Relaxed structures from a DFT study of these cases:
- a Si dangling bond (backed by three C) with added F near the interface of SiO2 on the polar faces of 4H-SiC (model 3)
- a Si dangling bond (backed by three C) near the interface of SiO2 on the polar faces of 4H-SiC (model 3)

They can include metastable forms and reference structures, such as a clean host or a free molecule. Learned potentials proposed many of the starting structures, and made any amorphous part.

A periodic cell (C91FH8O62Si119, net moment 1 μB), relaxed in HSE06:
281
Lattice="11.0972 0 0 -0.4268 11.089 0 -0.2774 0.1456 26.3739" pbc="T T T"
C 4.135 4.498 0.61
C 3.29 7.487 0.588
C 0.056 0.059 0.747
C 8.051 0.794 0.668
C 5.044 1.53 0.704
C 10.154 3.013 0.72
C 7.15 3.767 0.673
C 1.172 5.223 0.749
C 5.524 9.652 0.676
C 1.976 2.186 0.751
C 9.315 5.972 0.779
C 6.327 6.715 0.753
C 0.351 8.177 0.791
C 8.53 8.989 0.8
C 2.428 10.415 0.832
Si 3.731 2.755 1.246
Si 9.79 1.268 1.274
Si 6.755 2.03 1.307
Si 0.747 3.499 1.342
Si 8.871 4.243 1.303
Si 5.864 4.986 1.302
Si 2.882 5.743 1.272
Si 8.047 7.215 1.327
Si 5.028 7.947 1.296
Si 4.202 10.889 1.283
Si -0.088 6.459 1.365
Si 2.046 8.662 1.373
Si 10.246 9.451 1.403
Si 7.192 10.188 1.362
Si 1.642 0.548 1.623
C 9.747 1.279 3.197
C 6.748 2.022 3.19
C 3.742 2.764 3.172
C 0.77 3.499 3.232
C 8.884 4.233 3.19
C 5.884 4.986 3.189
C 2.903 5.734 3.183
C -0.081 6.463 3.246
C 8.038 7.233 3.203
C 5.025 7.949 3.187
C 7.181 10.168 3.234
C 4.183 10.891 3.197
C 2.055 8.669 3.258
C 10.193 9.434 3.277
C 1.63 0.546 3.413
Si 6.316 0.301 3.842
Si 8.456 2.513 3.827
Si 5.463 3.256 3.816
Si 2.479 4.003 3.838
Si 7.621 5.487 3.791
Si 4.606 6.226 3.827
Si 6.738 8.436 3.836
Si 3.36 1.049 3.886
Si 0.326 1.795 3.907
Si 10.588 4.737 3.852
Si 1.626 6.948 3.868
Si 9.743 7.704 3.865
Si 3.758 9.171 3.858
Si 0.783 9.888 3.941
Si 8.893 10.656 3.867
C 6.309 0.293 5.738
C 8.452 2.514 5.729
C 5.478 3.256 5.705
C 2.476 3.998 5.746
C 10.603 4.739 5.746
C 7.669 5.5 5.653
C 4.617 6.231 5.713
C 6.733 8.431 5.732
C 3.336 1.039 5.771
C 0.329 1.786 5.788
C 1.618 6.956 5.759
C 9.741 7.71 5.752
C 3.748 9.174 5.755
C 0.771 9.901 5.813
C 8.876 10.649 5.76
Si 6.733 2.025 6.339
Si 8.898 4.246 6.337
Si 5.988 5.018 6.297
Si 8.035 7.216 6.345
Si 1.613 0.547 6.401
Si 9.718 1.284 6.38
Si 3.75 2.759 6.38
Si 0.773 3.51 6.39
Si 2.887 5.729 6.384
Si -0.091 6.47 6.378
Si 5.023 7.933 6.361
Si 2.048 8.669 6.407
Si 10.153 9.421 6.404
Si 7.162 10.148 6.363
Si 4.178 10.891 6.38
F 4.544 4.601 7.555
C 6.426 5.151 8.12
C 6.697 2.022 8.23
C 8.94 4.23 8.226
C 8.048 7.264 8.234
C 1.558 0.506 8.297
C 9.699 1.268 8.258
C 3.612 2.631 8.298
C 0.754 3.493 8.287
C 2.705 5.763 8.315
C -0.146 6.492 8.271
C 4.988 7.912 8.258
C 2.023 8.671 8.3
C 10.142 9.424 8.297
C 7.142 10.138 8.254
C 4.151 10.877 8.266
Si 7.245 3.72 8.838
Si 7.986 0.777 8.857
Si 4.976 1.516 8.89
Si 1.958 2.196 8.942
Si 10.157 2.98 8.873
Si 1.059 5.252 8.933
Si 9.27 5.989 8.869
Si 6.363 6.788 8.871
Si 3.272 7.429 8.942
Si 0.312 8.197 8.943
Si 8.453 8.94 8.914
Si 5.427 9.644 8.88
Si 2.439 10.389 8.918
Si 10.534 11.126 8.931
Si 3.727 4.36 8.96
C 7.984 0.76 10.73
C 7.153 3.737 10.691
C 6.303 6.724 10.738
C 4.977 1.523 10.767
C 2.008 2.271 10.846
C 10.128 2.98 10.754
C 4.102 4.475 10.761
C 1.131 5.232 10.83
C 9.291 5.979 10.759
C 3.277 7.429 10.845
C 8.441 8.903 10.83
C 5.423 9.643 10.767
C 2.434 10.4 10.815
C 10.533 11.144 10.844
C 0.316 8.204 10.868
Si 5.86 4.981 11.25
Si 6.706 2.01 11.28
Si 8.865 4.241 11.305
Si 9.644 1.284 11.428
Si 0.706 3.504 11.427
Si 8.006 7.158 11.433
Si 5.004 7.916 11.391
Si 7.136 10.131 11.382
Si 4.152 10.88 11.395
Si 1.578 0.543 11.451
Si 3.733 2.75 11.479
Si 2.83 5.708 11.485
Si -0.12 6.478 11.473
Si 2.027 8.693 11.499
Si 10.129 9.431 11.519
C 6.696 1.991 13.086
C 8.889 4.254 13.125
C 5.826 4.979 13.073
C 1.582 0.583 13.33
C 0.682 3.515 13.301
C 5.008 7.877 13.261
C 7.12 10.105 13.255
C 4.171 10.877 13.277
C 9.586 1.3 13.354
C 3.771 2.778 13.444
C 2.84 5.671 13.435
C -0.087 6.489 13.389
C 8.005 7.104 13.355
C 2.061 8.721 13.433
C 10.134 9.457 13.48
Si 6.306 0.328 13.769
Si 0.213 1.792 13.846
Si 8.257 2.657 13.849
Si 7.506 5.263 13.847
Si 4.615 6.131 13.845
Si 6.721 8.349 13.834
Si 3.339 1.017 13.918
Si 5.627 3.301 13.863
Si 10.489 4.761 13.893
Si 2.363 3.908 14.041
Si 1.627 6.997 14.039
Si 9.688 7.682 14.017
Si 3.837 9.155 13.964
Si 8.756 10.658 13.994
Si 0.786 9.99 14.076
C 7.128 3.742 15.077
O 6.436 0.551 15.382
O 3.402 0.844 15.54
O 0.067 1.862 15.457
O 10.188 4.834 15.523
O 4.852 5.917 15.452
H 9.663 7.653 15.498
O 6.695 8.249 15.457
O 4.217 9.132 15.591
O 8.439 10.667 15.627
O 2.029 3.627 15.67
O 1.752 7.196 15.673
O 0.998 10.243 15.719
H 7.124 3.748 16.161
Si 7.095 11.092 16.446
Si 0.991 2.644 16.518
Si 5.541 8.733 16.481
Si 2.381 0.169 16.596
Si 4.706 6.029 17.049
Si 10.504 4.886 17.105
Si 1.858 6.753 17.227
O 1.684 1.447 17.334
O 6.285 9.938 17.268
O 7.9 1.187 17.455
O -0.014 3.43 17.509
O 0.588 5.865 17.501
O 3.172 5.867 17.464
O 5.21 7.512 17.484
O 5.5 4.842 17.779
O 2.713 10.541 17.812
O 9.325 5.503 18.032
O 1.834 7.842 18.42
Si 7.606 1.657 18.95
O 7.043 3.169 18.989
Si 5.735 4.095 19.191
Si 9.634 6.282 19.448
O 10.523 7.653 19.428
Si 2.588 10.537 19.426
O 4.481 3.173 19.631
O 6.533 0.679 19.68
Si 0.925 8.218 19.722
O 9.002 1.588 19.765
O 1.17 9.828 19.836
O 3.842 9.624 19.913
O 8.186 6.706 20.002
O 3.073 0.943 20.063
O 6.007 5.221 20.312
O 10.417 5.188 20.365
O 5.881 7.869 20.501
Si 3.858 2.182 20.762
Si 6.783 6.559 20.773
Si 4.786 8.938 21.031
O 1.374 7.627 21.172
Si 6.29 0.601 21.291
Si 9.069 1.674 21.371
O 5.038 1.541 21.667
O 5.595 10.16 21.739
O 2.938 3.056 21.753
O 9.447 3.167 21.798
Si 10.367 4.485 21.816
O 10.137 0.645 21.995
O 7.617 1.234 21.964
O 3.824 8.136 22.038
O 2.804 5.704 22.093
O 7.119 6.38 22.349
Si 2.484 7.28 22.299
O 0.71 4.146 22.432
Si 2.309 4.258 22.623
O 9.638 5.524 22.791
O 8.784 9.633 23.262
Si 8.253 5.993 23.422
Si 9.524 11.062 23.446
O 2.043 7.601 23.861
O -0.105 11.055 24.116
O 2.714 4.193 24.204
O 8.676 7.277 24.285
Si 8.088 8.744 24.42
O 9.037 0.825 24.457
O 7.741 4.931 24.495
O 6.483 8.64 24.525
O 5.275 4.106 24.619
O 7.169 2.438 24.663
O 3.99 9.102 24.69
O 5.969 11.116 24.674
O 4.092 6.396 24.763
Si 3.923 4.816 25.114
Si 3.193 7.728 25.054
Si 7.607 0.998 25.191
Si 6.76 3.876 25.198
Si 5.407 9.682 25.197
Si 0.843 0.405 25.57
O 1.39 1.973 25.724
O 8.574 9.426 25.792
O 1.762 10.56 25.798
H 4.768 1.66 25.98
H 9.924 3.172 25.998
H 0.844 5.358 26.025
H 6.06 6.858 26.032
H 9.077 6.138 26.065
H 0.074 8.334 26.068

A periodic cell (C91FH8O62Si119, charge -1), relaxed in HSE06:
281
Lattice="11.0972 0 0 -0.4268 11.089 0 -0.2774 0.1456 26.3739" pbc="T T T"
C 4.113 4.497 0.604
C 3.269 7.487 0.585
C 0.033 0.055 0.745
C 8.028 0.79 0.672
C 5.023 1.527 0.698
C 1.951 2.184 0.744
C 10.124 3.013 0.724
C 7.127 3.766 0.676
C 1.147 5.222 0.741
C 5.505 9.647 0.675
C 9.291 5.971 0.787
C 6.307 6.712 0.758
C 0.329 8.174 0.792
C 8.509 8.983 0.811
C 2.407 10.413 0.826
Si 3.708 2.751 1.241
Si 9.768 1.266 1.279
Si 6.73 2.029 1.314
Si 0.72 3.498 1.338
Si 8.844 4.245 1.319
Si 5.841 4.984 1.307
Si 2.857 5.742 1.266
Si 8.025 7.207 1.348
Si 5.008 7.943 1.303
Si 4.181 10.886 1.281
Si -0.11 6.458 1.371
Si 2.024 8.661 1.375
Si 10.225 9.447 1.412
Si 7.173 10.183 1.369
Si 1.62 0.545 1.62
C 9.727 1.275 3.194
C 6.724 2.021 3.194
C 3.716 2.762 3.159
C 0.74 3.499 3.222
C 8.852 4.238 3.203
C 5.853 4.982 3.188
C 2.878 5.734 3.166
C -0.102 6.461 3.247
C 8.013 7.219 3.224
C 5.005 7.944 3.191
C 7.164 10.161 3.234
C 4.164 10.886 3.185
C 2.036 8.668 3.255
C 10.173 9.427 3.282
C 1.608 0.542 3.405
Si 6.295 0.294 3.842
Si 8.439 2.511 3.831
Si 5.432 3.256 3.822
Si 2.451 4.006 3.821
Si 7.576 5.476 3.83
Si 4.575 6.219 3.826
Si 6.719 8.431 3.848
Si 3.341 1.044 3.878
Si 0.308 1.794 3.906
Si 10.56 4.737 3.859
Si 1.606 6.945 3.871
Si 9.722 7.697 3.88
Si 3.739 9.17 3.86
Si 0.764 9.886 3.946
Si 8.875 10.654 3.874
C 6.297 0.285 5.722
C 3.326 1.035 5.749
C 8.444 2.514 5.716
C 5.439 3.256 5.712
C 2.452 4.009 5.71
C 10.569 4.742 5.746
C 7.584 5.478 5.712
C 4.577 6.224 5.708
C 6.719 8.425 5.736
C 3.736 9.175 5.748
C 0.322 1.788 5.78
C 1.608 6.953 5.756
C 9.718 7.697 5.764
C 0.758 9.9 5.813
C 8.867 10.648 5.761
Si 6.733 2.011 6.333
Si 3.72 2.769 6.346
Si 5.868 5.001 6.329
Si 1.612 0.551 6.403
Si 9.714 1.287 6.383
Si 0.755 3.519 6.383
Si 8.86 4.243 6.357
Si 2.885 5.721 6.376
Si -0.097 6.465 6.388
Si 8.008 7.197 6.365
Si 5.008 7.937 6.37
Si 2.04 8.669 6.41
Si 10.142 9.415 6.412
Si 7.152 10.146 6.369
Si 4.17 10.895 6.385
C 6.776 1.965 8.174
C 3.64 2.748 8.178
C 8.869 4.249 8.231
C 5.881 5.067 8.169
C 8.025 7.208 8.245
C 1.598 0.541 8.294
C 9.731 1.276 8.255
C 0.744 3.52 8.269
C 2.878 5.727 8.259
C -0.091 6.477 8.275
C 5.003 7.948 8.256
C 2.034 8.676 8.296
C 10.145 9.418 8.299
C 7.16 10.125 8.254
C 4.16 10.893 8.259
Si 8.022 0.768 8.841
Si 7.132 3.75 8.836
Si 6.311 6.732 8.846
Si 10.993 0.053 8.925
Si 5.001 1.565 8.871
Si 2.017 2.278 8.896
Si 10.137 3.01 8.87
Si 4.166 4.469 8.884
Si 1.184 5.242 8.908
Si 9.298 5.972 8.875
Si 3.303 7.433 8.918
Si 0.331 8.195 8.94
Si 8.447 8.91 8.914
Si 5.437 9.666 8.88
Si 2.464 10.403 8.914
F 5.414 3.264 9.5
C 8.011 0.762 10.722
C 7.236 3.774 10.735
C 6.319 6.719 10.733
C -0.112 0.064 10.836
C 4.979 1.463 10.797
C 2.043 2.288 10.817
C 10.162 2.993 10.753
C 4.094 4.54 10.825
C 1.167 5.25 10.813
C 9.325 5.991 10.763
C 3.291 7.443 10.834
C 8.457 8.903 10.827
C 5.443 9.64 10.769
C 2.448 10.4 10.813
C 0.335 8.213 10.862
Si 6.729 2.015 11.28
Si 8.914 4.256 11.326
Si 5.877 4.99 11.304
Si 1.609 0.563 11.429
Si 9.668 1.294 11.413
Si 0.748 3.517 11.402
Si 8.022 7.157 11.422
Si 5.023 7.913 11.38
Si 7.155 10.137 11.373
Si 4.164 10.86 11.413
Si 3.759 2.778 11.469
Si 2.849 5.725 11.499
Si -0.089 6.485 11.456
Si 2.045 8.7 11.49
Si 10.149 9.44 11.504
C 6.725 1.995 13.095
C 5.862 4.995 13.124
C 8.93 4.264 13.15
C 1.609 0.596 13.318
C 9.615 1.307 13.344
C 0.718 3.527 13.29
C 5.029 7.882 13.261
C 7.143 10.112 13.252
C 4.189 10.869 13.297
C -0.06 6.5 13.379
C 8.029 7.11 13.352
C 2.081 8.726 13.436
C 3.798 2.785 13.46
C 2.856 5.692 13.462
C 10.156 9.467 13.467
Si 6.326 0.332 13.765
Si 0.242 1.804 13.828
Si 6.744 8.353 13.825
Si 3.364 1.026 13.917
Si 8.29 2.661 13.851
Si 5.655 3.304 13.878
Si 10.53 4.773 13.89
Si 7.544 5.268 13.872
Si 4.634 6.143 13.858
Si 2.393 3.92 14.042
Si 1.642 7.007 14.046
Si 9.713 7.691 14
Si 3.858 9.155 13.971
Si 8.78 10.668 13.98
Si 0.806 10.002 14.058
C 7.169 3.733 15.097
O 6.449 0.543 15.386
O 0.088 1.875 15.443
O 3.414 0.848 15.545
O 10.252 4.864 15.529
O 4.861 5.948 15.473
H 9.691 7.665 15.483
O 6.721 8.256 15.454
O 4.233 9.115 15.607
O 8.466 10.681 15.62
O 2.045 3.641 15.679
O 1.729 7.205 15.692
O 1.004 10.253 15.709
H 7.174 3.728 16.181
Si 7.118 11.092 16.436
Si 1.006 2.652 16.509
Si 5.571 8.734 16.481
Si 2.384 0.176 16.585
Si 10.535 4.892 17.111
Si 4.724 6.052 17.062
Si 1.863 6.768 17.238
O 1.689 1.451 17.332
O 6.318 9.939 17.27
O 7.912 1.187 17.456
O -0.004 3.426 17.51
O 3.192 5.909 17.493
O 5.257 7.522 17.505
O 0.619 5.854 17.56
O 5.502 4.849 17.788
O 2.703 10.543 17.813
O 9.34 5.507 18.026
O 1.824 7.866 18.428
Si 7.605 1.654 18.945
O 7.041 3.166 18.996
Si 5.734 4.095 19.19
Si 9.631 6.285 19.442
O 10.511 7.662 19.439
Si 2.578 10.54 19.421
O 4.478 3.172 19.629
O 6.53 0.679 19.678
Si 0.914 8.229 19.726
O 8.997 1.585 19.77
O 1.159 9.839 19.849
O 3.831 9.627 19.916
O 8.178 6.702 19.992
O 3.065 0.945 20.063
O 6.003 5.214 20.321
O 10.404 5.193 20.372
O 5.873 7.865 20.508
Si 3.852 2.183 20.758
Si 6.778 6.556 20.771
Si 4.777 8.937 21.03
O 1.361 7.634 21.176
Si 6.282 0.601 21.287
Si 9.058 1.673 21.375
O 5.029 1.539 21.665
O 2.934 3.06 21.749
O 5.589 10.159 21.735
O 9.439 3.166 21.802
Si 10.358 4.485 21.819
O 10.118 0.639 22.002
O 7.604 1.238 21.966
O 3.814 8.137 22.038
O 2.792 5.707 22.091
O 7.12 6.377 22.345
Si 2.472 7.284 22.301
O 0.703 4.141 22.427
Si 2.302 4.26 22.62
O 9.635 5.518 22.805
O 8.76 9.628 23.268
Si 8.245 5.986 23.427
Si 9.5 11.057 23.453
O 2.028 7.603 23.86
O -0.128 11.045 24.118
O 2.704 4.193 24.2
O 8.662 7.273 24.287
Si 8.066 8.737 24.427
O 9.014 0.823 24.461
O 7.729 4.923 24.494
O 6.461 8.631 24.523
O 5.263 4.112 24.615
O 7.146 2.434 24.666
O 3.973 9.103 24.686
O 5.953 11.108 24.673
O 4.074 6.398 24.759
Si 3.909 4.818 25.116
Si 3.175 7.729 25.058
Si 7.585 0.995 25.199
Si 6.743 3.874 25.204
Si 5.39 9.676 25.201
Si 0.82 0.399 25.573
O 1.363 1.968 25.716
O 8.55 9.414 25.8
O 1.74 10.555 25.792
H 4.753 1.657 25.974
H 9.882 3.178 26.001
H 0.812 5.362 26.018
H 6.048 6.858 26.038
H 9.049 6.137 26.073
H 0.05 8.333 26.069
